Relaxed structures from a DFT study of the reaction Si-O + HF → Si-F + H-O of one molecule with one Si-O bond in amorphous Al2SiO5

They can include metastable forms, forms that only their symmetry keeps from distorting, and reference structures, such as a clean host or a free molecule. Many lattices were held, and may come from another functional. Learned potentials proposed many of the starting structures, and made any amorphous part.

A cell of the film with the gas or its products, at a minimum along the reaction's path (28 Al, 1 F, 1 H, 70 O and 14 Si atoms), relaxed in r2SCAN+rVV10:
114
Lattice="11.0831 -0.0884 0.2983 -0.0924 10.9986 0.2826 0.3009 0.2823 11.0026" pbc="T T T"
O 2.747 7.16 0.799
Si 1.611 8.319 0.793
O 0.111 1.475 0.935
Si 4.121 6.299 0.911
O 4.722 0.036 0.98
O 0.2 7.729 1.234
Al 6.702 7.745 1.255
Al 9.528 1.315 1.415
Al 1.645 1.952 1.396
O 8.883 10.667 1.351
O 9.461 4.871 1.741
O 5.239 7.087 1.744
O 3.923 4.952 1.767
O 8.362 7.807 1.846
O 2.038 9.513 1.777
O 7.098 3.282 1.872
Al 9.812 6.765 1.884
O 6.544 9.364 2.07
O 1.808 3.527 2.284
Al 8.296 9.474 2.435
Si 5.443 10.478 2.562
O 4.398 2.568 2.732
Si 3.386 3.829 2.707
O 6.473 0.65 2.842
O 2.071 0.91 2.93
Al 8.534 3.869 2.872
O 9.185 2.139 2.986
Al 6.118 2.318 2.953
Al 2.66 10.21 3.211
O 4.322 9.892 3.503
O 9.76 6.636 3.645
Al 0.959 4.221 3.833
O 7.67 5.044 3.868
O 1.236 5.913 3.97
O 8.777 9.824 4.029
H 4.121 1.842 4.075
O 3.116 4.168 4.267
Al 0.075 7.11 4.322
O 0.748 2.509 4.404
O 10.061 4.058 4.375
O 0.051 8.837 4.422
Si 1.423 0.887 4.544
Al 10.047 2.197 4.571
O 6.63 2.814 4.585
O 10.829 0.319 4.745
F 4.123 1.39 4.938
O 2.077 10.275 4.933
Al 9.07 5.552 4.954
Si 10.019 9.822 5.014
O 5.27 6.048 5.098
Al 6.565 4.62 5.206
Al 3.898 4.938 5.599
O 6.725 8.277 5.738
Al 7.116 1.619 5.808
O 3.965 8.23 5.795
O 8.919 1.937 5.94
O 10.195 6.476 6.035
O 6.834 10.922 5.964
O 1.778 1.18 6.133
Si 5.328 7.435 6.054
Al 2.536 9.088 6.224
O 5.192 3.975 6.346
O 7.861 5.138 6.298
Si 7.428 9.549 6.468
O 9.185 9.667 6.503
O 2.675 5.27 6.691
O 1.157 8.127 6.897
O 6.694 2.188 7.417
Si 1.079 1.194 7.558
O 5.416 6.926 7.581
Al 10.608 6.989 7.634
Al 9.184 2.214 7.677
Si 5.651 3.385 7.835
O 2.701 9.846 7.842
O 11.054 2.325 7.933
O 0.44 5.666 8.003
Al 8.019 5.159 8.099
Si 2.087 5.521 8.129
O 7.416 9.386 8.084
O 0.207 10.758 8.075
O 9.259 3.868 8.233
Al 1.105 9.14 8.45
Al 9.537 10.082 8.427
O 8.892 6.645 8.47
O 8.965 0.733 8.56
O 4.266 3.027 8.588
O 6.492 4.493 8.604
O 2.09 1.459 8.77
O 10.489 8.384 8.788
Al 10.989 3.917 8.859
O 1.929 4.024 8.905
O 2.801 6.72 8.88
Al 4.525 7.052 9.06
Si 2.907 2.728 9.406
Al 3.474 9.99 9.397
O 4.382 0.455 9.502
O 4.812 8.821 9.467
Al 6.527 9.282 9.581
Al 9.016 7.83 9.873
O 9.049 9.658 10.106
O 1.947 9.243 10.178
Al 8.616 0.302 10.356
O 6.735 10.861 10.436
Si 5.525 0.855 10.544
O 10.75 4.167 10.541
O 4.934 6.161 10.46
O 7.259 7.968 10.503
O 6.067 2.353 10.591
O 8.145 4.775 10.599
O 8.754 2.035 11.006
O 2.972 2.557 10.994
O 9.867 6.749 10.983
Al 7.446 3.257 11.111
Si 9.628 5.133 11.1

A cell of the film with the gas or its products, at a minimum along the reaction's path (28 Al, 1 F, 1 H, 70 O and 14 Si atoms), relaxed in r2SCAN+rVV10:
114
Lattice="11.0831 -0.0884 0.2983 -0.0924 10.9986 0.2826 0.3009 0.2823 11.0026" pbc="T T T"
Si 4.201 6.211 0.816
O 2.809 7.053 0.779
Si 1.654 8.2 0.779
O 0.057 1.584 0.874
O 4.714 -0.007 0.977
O 0.252 7.588 1.216
Al 6.709 7.699 1.276
Al 9.498 1.307 1.442
Al 1.608 1.95 1.379
O 3.999 4.729 1.439
O 8.855 10.657 1.39
O 9.454 4.84 1.769
O 5.295 6.916 1.755
O 2.054 9.387 1.772
O 7.075 3.246 1.921
Al 9.811 6.741 1.895
O 8.367 7.798 1.882
O 6.514 9.31 2.11
O 1.821 3.544 2.32
Al 8.275 9.46 2.481
Si 3.406 3.897 2.615
Si 5.402 10.428 2.571
O 4.339 2.484 2.71
O 1.982 0.846 2.799
O 6.416 0.6 2.884
Al 8.544 3.832 2.914
O 9.166 2.092 3.033
Al 6.125 2.272 3
Al 2.587 10.176 3.185
H 3.889 1.984 3.512
O 4.261 9.868 3.499
O 9.779 6.617 3.657
Al 0.806 4.223 3.757
O 7.668 5.021 3.881
O 1.229 5.863 3.988
O 3.484 4.411 4.096
O 8.81 9.817 4.058
O 10.029 4.023 4.348
Al 0.093 7.106 4.335
O 0.8 2.558 4.429
O 0.094 8.839 4.401
Si 1.652 1.004 4.578
Al 10.102 2.099 4.599
O 6.579 2.789 4.627
O 10.881 0.356 4.709
F 3.263 1.655 4.683
O 2.127 10.309 4.939
Al 9.068 5.55 4.962
Si 10.093 9.867 5.005
O 5.351 6.127 5.126
Al 6.559 4.641 5.219
Al 3.952 5.047 5.589
O 6.783 8.343 5.718
Al 7.168 1.649 5.857
O 4 8.268 5.853
O 8.955 1.962 5.986
O 10.201 6.475 6.041
O 6.877 10.959 5.994
Si 5.396 7.506 6.061
O 1.605 1.101 6.232
Al 2.543 9.126 6.237
O 7.873 5.133 6.303
O 5.192 4.029 6.367
Si 7.507 9.588 6.465
O 9.253 9.703 6.511
O 2.655 5.239 6.633
O 1.153 8.154 6.899
O 6.675 2.207 7.438
O 5.526 6.986 7.577
Al 10.605 6.994 7.644
Si 1.027 1.173 7.676
Al 9.204 2.226 7.733
Si 5.644 3.415 7.849
O 2.686 9.865 7.865
O 0.456 5.679 7.998
O 11.032 2.323 8.054
Al 8.014 5.171 8.099
Si 2.104 5.514 8.088
O 7.491 9.397 8.089
O 9.26 3.893 8.257
O 0.182 10.742 8.258
O 8.888 6.647 8.481
Al 1.103 9.131 8.478
Al 9.522 10.076 8.465
O 8.944 0.734 8.587
O 4.265 3.043 8.602
O 6.497 4.506 8.622
O 2.091 1.464 8.833
O 2.853 6.712 8.807
O 10.49 8.362 8.82
Al 10.992 3.946 8.888
O 1.937 4.041 8.902
Al 4.559 7.1 8.997
Si 2.908 2.748 9.426
O 4.837 8.855 9.435
Al 3.477 9.994 9.407
O 4.372 0.465 9.511
Al 6.558 9.289 9.577
Al 9.012 7.824 9.891
O 9.043 9.65 10.143
O 1.983 9.168 10.186
Al 8.609 0.296 10.382
O 5.044 6.21 10.354
O 6.732 10.864 10.444
O 7.259 7.976 10.524
Si 5.516 0.845 10.555
O 6.036 2.349 10.637
O 10.751 4.199 10.561
O 8.12 4.757 10.65
O 8.722 2.023 11.037
O 2.969 2.589 11.015
O 9.822 6.736 11.017
Al 7.421 3.243 11.15
Si 9.604 5.12 11.129

A cell of the film after the reaction (28 Al, 1 F, 1 H, 70 O and 14 Si atoms), relaxed in r2SCAN+rVV10:
114
Lattice="11.0831 -0.0884 0.2983 -0.0924 10.9986 0.2826 0.3009 0.2823 11.0026" pbc="T T T"
O 0.115 1.497 0.844
O 3.055 7.483 0.8
Si 1.64 8.272 0.787
Si 4.219 6.346 0.898
O 0.361 7.388 1.12
Al 1.631 2.077 1.218
O 4.665 10.966 1.249
Al 6.802 7.702 1.301
Al 9.551 1.299 1.436
O 8.861 10.666 1.405
O 3.621 5.087 1.665
O 9.466 4.797 1.763
O 5.457 6.83 1.799
O 7.122 3.14 1.929
Al 9.87 6.695 1.883
O 8.463 7.83 1.886
O 1.72 9.454 1.863
O 6.562 9.306 2.153
O 1.755 3.507 2.333
O 2.421 0.912 2.401
O 4.399 2.689 2.497
Al 8.324 9.474 2.514
H 3.254 1.401 2.643
Si 3.355 3.898 2.637
Si 5.386 10.379 2.585
Al 8.55 3.773 2.888
O 6.285 0.579 2.991
O 9.28 2.091 3.042
Al 6.011 2.274 2.991
Al 2.56 10.17 3.152
O 4.203 9.708 3.391
O 9.821 6.6 3.643
Al 1.004 4.242 3.895
O 7.725 4.976 3.869
O 1.264 5.933 4.076
O 8.865 9.906 4.074
O 3.196 4.266 4.197
O 10.154 4.022 4.438
Al 0.093 7.135 4.357
O 0.109 8.868 4.429
O 0.885 2.527 4.55
F 3.211 1.623 4.646
Al 10.168 2.147 4.637
O 6.582 2.786 4.6
O 10.964 0.374 4.839
Si 1.695 1.051 4.898
O 2.124 10.399 4.928
Al 9.117 5.513 4.95
O 5.314 6.092 5.086
Si 10.122 9.9 5.056
Al 6.576 4.625 5.188
Al 3.925 4.995 5.561
O 6.759 8.315 5.744
Al 7.185 1.634 5.802
O 3.989 8.283 5.814
O 8.966 1.945 5.968
O 10.162 6.52 6.038
Si 5.354 7.474 6.048
O 6.867 10.937 6.042
Al 2.537 9.124 6.23
O 5.196 3.997 6.32
O 7.867 5.145 6.281
O 1.758 1.132 6.493
Si 7.495 9.558 6.489
O 9.248 9.695 6.532
O 2.701 5.345 6.648
O 1.137 8.176 6.889
O 6.778 2.257 7.409
O 5.441 6.941 7.565
Al 10.572 7.005 7.639
Al 9.092 2.225 7.735
Si 5.663 3.413 7.808
Si 0.978 1.185 7.854
O 2.692 9.838 7.866
O 0.432 5.689 7.964
O 10.97 2.308 8.085
Al 7.988 5.186 8.073
Si 2.083 5.562 8.077
O 7.505 9.353 8.112
O 9.226 3.902 8.233
O 0.163 10.732 8.304
O 4.267 2.98 8.506
O 8.867 6.652 8.481
Al 1.102 9.124 8.489
Al 9.502 10.063 8.48
O 8.918 0.712 8.589
O 6.458 4.537 8.594
Al 10.955 3.958 8.85
O 1.934 4.053 8.81
O 10.49 8.35 8.83
O 2.801 6.737 8.87
O 2.015 1.496 9.025
Al 4.534 7.06 9.036
Si 2.922 2.812 9.381
O 4.846 8.827 9.417
Al 3.486 9.965 9.41
O 4.372 0.443 9.513
Al 6.556 9.258 9.588
Al 9.016 7.814 9.899
O 1.953 9.23 10.193
O 9.062 9.638 10.166
Al 8.619 0.279 10.393
O 4.977 6.193 10.435
O 6.744 10.832 10.438
Si 5.534 0.82 10.539
O 10.756 4.193 10.531
O 7.272 7.962 10.541
O 6.075 2.318 10.573
O 8.111 4.715 10.654
O 8.772 2.01 11.023
O 3.043 2.822 10.962
O 9.794 6.707 11.02
Si 9.595 5.089 11.125
Al 7.442 3.194 11.162

A cell of the film with the gas or its products, at a minimum along the reaction's path (28 Al, 1 F, 1 H, 70 O and 14 Si atoms), relaxed in r2SCAN+rVV10:
114
Lattice="10.8393 -0.0528 -0.0692 -0.0423 11.0346 0.3796 -0.0398 0.3741 11.6081" pbc="T T T"
O 2.937 5.013 0.176
Al 4.527 9.622 0.396
O 4.223 0.323 0.56
O 2.972 8.915 0.57
Si 4.321 4.374 0.665
O 5.672 5.21 0.673
O 6.917 7.475 0.773
O 0.275 8.747 0.85
O 7.488 0.541 0.863
Al 9.803 9.832 0.898
O 10.258 0.432 1.003
Si 0.501 3.997 1.411
Si 1.708 8.947 1.566
O 0.258 5.516 1.728
O 10.123 2.976 1.824
O 5.455 9.484 1.904
O 6.966 2.896 2
O 1.786 3.233 1.998
Al 6.958 8.613 2.02
O 8.63 9.224 2.086
Si 7.259 1.358 2.176
Si 10.168 1.419 2.221
O 4.37 3.868 2.254
O 1.546 10.272 2.464
O 2.041 7.711 2.72
Al 4.506 10.899 2.73
Al 3.097 2.923 3.049
Al 6.025 3.868 3.048
O 6.093 0.608 3.068
O 3.32 1.188 3.066
O 8.698 1.228 3.059
Al 0.647 6.552 3.068
Al 1.874 0.168 3.487
O 0.209 1.049 3.623
O 6.74 5.295 3.585
O 10.258 7.42 3.702
O 7.258 7.888 3.678
Al 8.992 8.514 3.71
O 3.673 9.739 3.837
O 4.799 7.017 3.959
Al 3.363 7.968 3.964
O 1.513 5.511 4.165
Si 6.324 6.649 4.309
O 5.516 2.795 4.375
Al 9.35 0.559 4.658
O 3.029 3.501 4.792
O 9.038 9.853 4.824
Al 6.039 0.926 4.871
Si 1.927 4.699 5.441
O 7.755 1.133 5.566
O 5.449 10.273 5.593
O 2.092 10.849 5.58
Si 4.481 3.089 5.732
O 2.981 8.209 5.702
Al 3.655 9.915 5.732
O 6.778 6.507 5.898
O 4.747 1.474 6.044
O 5.085 4.518 6.198
O 0.815 4.042 6.394
O 2.769 5.657 6.49
O 10.275 11.124 6.482
Al 9.153 9.641 6.675
O 9.305 7.855 6.802
O 7.457 9.433 6.966
Al 1.085 10.686 7.032
Al 7.495 7.648 7.12
Al 6.544 4.968 7.163
Al 2.193 7.468 7.172
Al 7.614 1.685 7.328
O 3.578 2.996 7.264
Al 5.772 9.852 7.321
O 7.205 3.357 7.367
Al 3.686 1.075 7.484
O 1.085 8.955 7.478
O 3.951 10.312 7.529
O 1.908 0.913 7.674
Al 3.725 4.72 7.709
O 0.703 6.521 7.839
O 5.738 8.084 7.84
O 6.336 0.344 7.867
Al 0.81 4.756 8.009
O 7.71 6.111 8.115
Al 10.527 7.922 8.116
O 8.859 1.091 8.4
O 5.156 5.551 8.389
O 3.295 7.398 8.526
O 9.745 9.664 8.498
Si 4.826 7.144 8.815
O 0.274 3.131 8.923
O 2.379 4.669 8.959
Al 1.251 1.641 9.131
O 4.265 1.186 9.243
O 9.67 4.867 9.323
Si 5.759 0.46 9.393
Si 8.621 6.095 9.471
Si 9.631 10.928 9.488
O 9.587 7.377 9.557
O 0.28 0.376 9.702
F 7.569 8.649 9.724
H 8.517 8.335 9.758
O 6.624 1.587 10.089
Si 10.201 3.578 10.133
O 2.231 2.315 10.435
O 5.282 7.254 10.355
O 5.413 10.134 10.546
Al 2.353 4.147 10.64
O 7.648 5.925 10.728
O 9.138 2.671 10.801
Al 8.099 1.305 10.93
Al 3.856 1.833 10.894
O 8.861 10.712 10.967
O 4.292 3.477 11.238
O 0.528 4.169 11.303
Si 6.396 6.718 11.405

A cell of the film with the gas or its products, at a minimum along the reaction's path (28 Al, 1 F, 1 H, 70 O and 14 Si atoms), relaxed in r2SCAN+rVV10:
114
Lattice="10.8393 -0.0528 -0.0692 -0.0423 11.0346 0.3796 -0.0398 0.3741 11.6081" pbc="T T T"
Al 4.479 9.587 0.367
O 4.145 0.262 0.522
O 2.917 8.875 0.536
Si 4.461 4.235 0.634
O 5.723 5.218 0.718
O 6.983 7.516 0.717
O 0.211 8.755 0.781
O 7.451 0.603 0.858
Al 9.771 9.888 0.918
O 10.217 0.499 0.976
Si 0.439 4.027 1.419
Si 1.651 8.936 1.529
O 0.22 5.559 1.703
O 10.077 3.002 1.852
O 5.42 9.465 1.877
O 1.747 3.292 1.98
Al 6.939 8.62 2.003
O 6.995 2.942 2.079
O 8.606 9.273 2.104
Si 7.232 1.392 2.189
Si 10.135 1.439 2.236
O 4.372 3.884 2.275
O 1.452 10.258 2.427
O 1.993 7.718 2.7
Al 4.477 10.916 2.682
O 6.049 0.624 3.047
O 3.273 1.213 3.002
Al 3.063 2.955 3.026
O 8.673 1.206 3.07
Al 6.011 3.898 3.1
Al 0.608 6.559 3.076
Al 1.862 0.157 3.445
O 0.19 1.043 3.613
O 6.711 5.324 3.655
O 10.218 7.433 3.695
O 7.231 7.907 3.662
Al 8.952 8.525 3.72
O 3.601 9.784 3.796
Al 3.336 7.998 3.931
O 4.779 7.067 3.95
O 1.468 5.497 4.144
O 5.51 2.793 4.4
Si 6.295 6.694 4.352
Al 9.31 0.54 4.675
O 3 3.503 4.791
Al 5.996 0.935 4.861
O 9.016 9.83 4.867
Si 1.899 4.709 5.432
O 7.716 1.106 5.561
O 5.417 10.267 5.569
O 2.063 10.887 5.556
Si 4.457 3.098 5.739
O 2.962 8.24 5.668
Al 3.619 9.947 5.712
O 6.741 6.585 5.937
O 4.668 1.464 6.015
O 5.061 4.537 6.18
O 0.774 4.07 6.386
O 2.768 5.682 6.44
O 10.244 11.117 6.509
Al 9.125 9.633 6.722
O 9.305 7.858 6.921
O 7.435 9.438 7.018
Al 1.079 10.734 7.022
Al 2.218 7.48 7.138
Al 6.532 4.941 7.154
Al 7.57 1.646 7.327
O 3.577 3.013 7.287
O 7.126 3.299 7.338
Al 7.476 7.649 7.275
Al 5.73 9.839 7.296
Al 3.663 1.081 7.491
O 1.138 9.011 7.481
O 3.907 10.316 7.51
O 1.878 0.953 7.69
Al 3.678 4.75 7.694
O 0.706 6.576 7.732
O 6.279 0.328 7.843
O 5.689 8.098 7.872
Al 0.672 4.82 7.982
O 7.749 5.978 8.05
Al 10.623 7.99 8.112
O 8.842 1.062 8.377
O 5.126 5.54 8.39
O 3.275 7.383 8.54
O 9.785 9.642 8.585
Si 4.809 7.126 8.838
O 0.226 3.169 8.946
O 2.27 4.736 8.895
Al 1.245 1.708 9.152
O 9.675 4.989 9.221
O 4.231 1.146 9.255
F 7.852 7.906 9.275
Si 5.726 0.418 9.379
Si 8.579 6.301 9.447
Si 9.636 10.95 9.516
O 10.052 7.244 9.75
O 0.262 0.459 9.754
O 6.615 1.536 10.043
Si 10.092 3.684 10.083
O 2.295 2.436 10.417
O 5.333 7.214 10.361
H 9.968 7.893 10.472
O 5.407 10.079 10.528
Al 2.156 4.232 10.557
O 9.035 2.77 10.753
O 7.748 5.92 10.776
Al 8.07 1.349 10.925
Al 3.898 1.86 10.903
O 8.828 10.728 10.975
O 0.431 4.237 11.294
O 4.707 3.274 11.41
Si 6.451 6.693 11.424
O 3.05 5.207 11.658

A cell of the film after the reaction (28 Al, 1 F, 1 H, 70 O and 14 Si atoms), relaxed in r2SCAN+rVV10:
114
Lattice="10.8393 -0.0528 -0.0692 -0.0423 11.0346 0.3796 -0.0398 0.3741 11.6081" pbc="T T T"
O 2.917 5.031 0.171
Al 4.528 9.626 0.382
O 4.193 0.325 0.536
O 2.966 8.916 0.536
Si 4.293 4.381 0.676
O 5.637 5.232 0.697
O 7.458 0.57 0.848
O 6.858 7.548 0.76
O 0.263 8.739 0.82
Al 9.777 9.82 0.884
O 10.223 0.424 0.982
Si 0.481 3.998 1.407
Si 1.701 8.956 1.534
O 0.235 5.523 1.718
O 10.113 2.965 1.819
O 5.426 9.508 1.913
O 6.965 2.921 2.016
O 1.773 3.256 2
Al 6.93 8.64 2.044
O 8.616 9.226 2.09
Si 7.239 1.377 2.169
Si 10.147 1.403 2.208
O 4.359 3.874 2.264
O 1.531 10.29 2.415
O 2.032 7.728 2.696
Al 4.478 10.923 2.712
O 3.298 1.202 3.044
O 6.065 0.627 3.053
O 8.678 1.213 3.05
Al 3.081 2.934 3.051
Al 6.02 3.891 3.064
Al 0.647 6.561 3.056
Al 1.865 0.158 3.461
O 0.19 1.025 3.604
O 6.717 5.317 3.628
O 10.254 7.42 3.695
O 7.245 7.899 3.683
Al 8.978 8.501 3.711
O 3.625 9.77 3.822
Al 3.352 7.989 3.949
O 4.793 7.052 3.966
O 1.54 5.536 4.145
O 5.53 2.807 4.388
Si 6.312 6.677 4.356
Al 9.323 0.535 4.652
O 3.038 3.515 4.791
O 9.024 9.825 4.84
Al 6.013 0.927 4.859
Si 1.947 4.718 5.422
O 7.731 1.103 5.547
O 5.426 10.268 5.578
O 2.065 10.869 5.564
Si 4.491 3.098 5.736
O 2.968 8.227 5.686
Al 3.628 9.939 5.723
O 6.763 6.556 5.94
O 4.687 1.464 6.003
O 5.079 4.539 6.2
O 0.828 4.057 6.364
O 2.775 5.671 6.487
O 10.246 11.115 6.487
Al 9.125 9.625 6.691
O 9.308 7.843 6.879
O 7.436 9.433 7
Al 1.07 10.72 7.021
Al 6.57 4.949 7.155
Al 2.212 7.483 7.157
Al 7.586 1.649 7.308
O 3.601 3.005 7.276
O 7.141 3.299 7.318
Al 7.488 7.644 7.276
Al 5.741 9.85 7.305
Al 3.659 1.089 7.481
O 1.118 8.989 7.475
O 3.913 10.325 7.517
O 1.87 0.965 7.661
Al 3.746 4.734 7.704
O 6.288 0.35 7.849
O 0.719 6.545 7.823
O 5.684 8.104 7.857
Al 0.839 4.779 7.971
O 7.781 5.971 8.061
Al 10.587 7.978 8.107
O 8.826 1.049 8.378
O 5.161 5.566 8.403
O 3.265 7.396 8.546
O 9.751 9.633 8.522
Si 4.799 7.149 8.83
O 0.205 3.232 8.905
O 2.383 4.682 8.948
Al 1.171 1.708 9.101
O 4.235 1.173 9.25
F 7.83 7.921 9.233
Si 5.743 0.475 9.386
O 9.584 5.011 9.463
Si 8.53 6.322 9.499
Si 9.607 10.909 9.489
O 0.241 0.417 9.69
O 9.963 7.331 9.758
O 6.619 1.605 10.059
Si 10.129 3.678 10.131
H 10.64 6.871 10.281
O 2.188 2.341 10.401
O 5.259 7.278 10.369
O 5.449 10.137 10.545
Al 2.332 4.161 10.632
O 9.139 2.669 10.774
O 7.641 5.986 10.799
Al 8.088 1.317 10.915
Al 3.802 1.837 10.881
O 8.817 10.688 10.956
O 4.25 3.478 11.252
O 0.51 4.198 11.302
Si 6.358 6.745 11.437

A cell of the film with the gas or its products, at a minimum along the reaction's path (28 Al, 1 F, 1 H, 70 O and 14 Si atoms), relaxed in r2SCAN+rVV10:
114
Lattice="11.0831 -0.0884 0.2983 -0.0924 10.9986 0.2826 0.3009 0.2823 11.0026" pbc="T T T"
O 2.719 7.109 0.814
Si 1.667 8.336 0.851
O 4.805 -0.015 1.022
O 0.176 1.458 0.996
Si 4.128 6.32 0.99
O 0.223 7.833 1.297
Al 6.745 7.77 1.306
Al 1.706 1.973 1.438
O 8.949 10.655 1.401
Al 9.588 1.309 1.468
O 5.211 7.241 1.731
O 9.537 4.869 1.782
O 7.157 3.322 1.907
Al 9.881 6.772 1.921
O 8.408 7.788 1.89
O 2.22 9.464 1.862
O 3.967 5.08 1.993
O 6.623 9.368 2.201
O 1.869 3.545 2.319
Al 8.395 9.452 2.493
O 4.461 2.59 2.602
Si 5.581 10.559 2.608
O 6.625 0.737 2.818
Si 3.456 3.811 2.765
Al 8.583 3.882 2.91
O 2.127 0.921 2.98
O 9.249 2.155 3.024
Al 6.128 2.377 2.981
Al 2.761 10.259 3.269
O 9.852 6.638 3.682
O 4.461 10.191 3.697
Al 1.03 4.207 3.882
O 7.736 5.072 3.911
O 1.329 5.894 4.041
O 8.894 9.778 4.082
O 3.168 4.058 4.348
O 0.78 2.498 4.437
O 10.122 4.07 4.432
Al 0.165 7.094 4.37
O 0.175 8.822 4.478
H 4.749 0.183 4.629
Si 1.473 0.899 4.582
Al 10.078 2.214 4.617
O 6.693 2.841 4.608
O 10.905 0.293 4.831
Al 9.136 5.563 4.997
O 2.18 10.289 4.988
Si 10.123 9.787 5.08
F 4.782 0.959 5.236
O 5.319 6.026 5.153
Al 6.635 4.619 5.25
Al 3.956 4.888 5.64
Al 7.108 1.58 5.811
O 6.808 8.222 5.805
O 4.063 8.26 5.812
O 8.941 1.927 5.962
O 7 10.864 5.96
O 1.916 1.219 6.149
O 10.26 6.488 6.077
Si 5.39 7.409 6.115
O 7.927 5.144 6.346
Al 2.609 9.07 6.271
O 5.262 3.95 6.394
Si 7.533 9.493 6.517
O 9.288 9.599 6.567
O 2.759 5.287 6.736
O 1.239 8.111 6.946
O 6.75 2.147 7.446
Si 1.168 1.198 7.562
O 5.444 6.911 7.646
Al 9.225 2.194 7.691
Al 10.677 6.983 7.68
O 11.123 2.311 7.931
Si 5.723 3.356 7.877
O 2.788 9.822 7.891
O 0.502 5.648 8.029
Al 8.093 5.146 8.148
O 7.477 9.366 8.132
O 0.303 10.751 8.065
Si 2.149 5.514 8.169
O 9.323 3.844 8.265
O 8.965 6.638 8.521
Al 1.189 9.131 8.496
Al 9.636 10.075 8.473
O 9.05 0.72 8.602
O 4.338 3.01 8.635
O 6.568 4.462 8.648
O 2.161 1.447 8.792
O 10.578 8.374 8.843
Al 11.051 3.894 8.883
O 1.993 4.008 8.925
O 2.847 6.71 8.941
Al 4.574 7.018 9.143
Si 2.97 2.717 9.438
O 4.46 0.438 9.549
O 4.875 8.791 9.54
Al 3.55 9.975 9.451
Al 6.59 9.259 9.625
Al 9.095 7.825 9.925
O 9.139 9.651 10.149
O 2.014 9.273 10.241
Al 8.695 0.294 10.399
O 6.814 10.835 10.488
Si 5.605 0.834 10.588
O 6.147 2.329 10.638
O 10.825 4.157 10.569
O 8.229 4.769 10.628
O 4.953 6.117 10.556
O 7.335 7.961 10.558
O 3.02 2.549 11.024
O 9.959 6.743 11.029
O 8.821 2.026 11.055
Si 9.71 5.125 11.139
Al 7.516 3.257 11.158

A cell of the film after the reaction (28 Al, 1 F, 1 H, 70 O and 14 Si atoms), relaxed in r2SCAN+rVV10:
114
Lattice="11.0831 -0.0884 0.2983 -0.0924 10.9986 0.2826 0.3009 0.2823 11.0026" pbc="T T T"
O 2.751 7.182 0.841
Si 1.604 8.327 0.799
O 4.918 0.207 1.036
O 0.155 1.533 0.992
Si 4.133 6.336 0.989
Al 6.726 7.831 1.185
O 0.203 7.73 1.256
Al 9.572 1.355 1.441
Al 1.696 2.003 1.441
O 8.886 10.731 1.412
O 9.425 4.881 1.746
O 5.265 7.205 1.708
O 8.364 7.819 1.85
O 2.01 9.557 1.755
O 7.087 3.157 1.891
Al 9.809 6.773 1.885
O 3.966 5.094 1.995
O 6.6 9.422 2.088
O 1.854 3.58 2.32
Al 8.361 9.473 2.437
Si 5.45 10.452 2.597
O 4.412 2.594 2.677
Si 3.432 3.845 2.774
Al 8.491 3.856 2.842
O 2.109 0.929 2.957
O 9.209 2.172 3.027
Al 6.059 2.276 3.024
O 6.381 0.553 3.184
Al 2.622 10.205 3.211
O 4.28 9.815 3.431
O 9.787 6.648 3.649
Al 1.032 4.273 3.892
O 7.697 5.022 3.887
O 1.29 5.973 4.027
O 8.811 9.895 4.013
O 3.129 4.14 4.348
Al 0.094 7.156 4.333
O 0.811 2.539 4.436
O 10.155 4.094 4.428
O 0.049 8.887 4.443
Si 1.459 0.92 4.557
Al 10.116 2.256 4.586
O 6.635 2.818 4.624
O 10.872 0.368 4.774
H 6.775 10.981 4.793
Al 9.125 5.545 4.957
Si 10.017 9.881 5.042
O 2.121 10.296 4.958
Al 6.594 4.656 5.242
O 5.328 6.084 5.18
Al 3.935 4.965 5.632
O 4.007 8.25 5.81
O 6.748 8.353 5.838
O 7.015 11.008 5.802
Al 7.234 1.756 5.885
O 8.999 2.012 5.988
O 10.213 6.509 6.039
O 1.938 1.229 6.127
Si 5.36 7.476 6.141
Al 2.575 9.091 6.249
O 7.923 5.112 6.314
O 5.221 3.978 6.366
O 9.189 9.799 6.498
Si 7.385 9.582 6.695
O 2.749 5.302 6.751
O 1.217 8.116 6.906
O 6.631 2.13 7.45
Si 1.197 1.189 7.547
Al 10.638 6.977 7.644
Al 9.364 2.196 7.717
O 5.445 6.998 7.679
F 5.89 10.014 7.661
O 11.175 2.333 7.939
Si 5.667 3.388 7.865
O 2.753 9.844 7.871
O 0.486 5.665 8.005
O 0.289 10.77 8.024
Al 8.089 5.131 8.118
Si 2.126 5.537 8.173
O 7.884 9.201 8.24
O 9.331 3.841 8.271
O 8.968 6.596 8.504
Al 1.147 9.135 8.453
Al 9.611 10.064 8.463
O 9.018 0.727 8.554
O 4.28 3.058 8.613
O 6.538 4.5 8.587
O 2.162 1.455 8.793
O 10.533 8.387 8.762
Al 11.061 3.931 8.902
O 1.952 4.031 8.942
O 2.819 6.723 8.953
Al 4.542 7.027 9.173
Si 2.938 2.742 9.445
Al 6.489 9.312 9.411
Al 3.501 9.96 9.446
O 4.405 0.418 9.586
O 4.791 8.764 9.638
Al 9.036 7.897 9.842
O 1.944 9.238 10.187
O 9.297 9.712 10.225
Al 8.696 0.293 10.373
O 7.29 8.065 10.45
O 6.804 10.842 10.377
Si 5.623 0.855 10.514
O 6.149 2.358 10.46
O 10.772 4.217 10.568
O 8.144 4.769 10.619
O 4.912 6.081 10.556
O 8.824 2.05 10.999
O 3.006 2.583 11.028
O 9.847 6.782 10.992
Al 7.484 3.232 11.106
Si 9.623 5.168 11.098
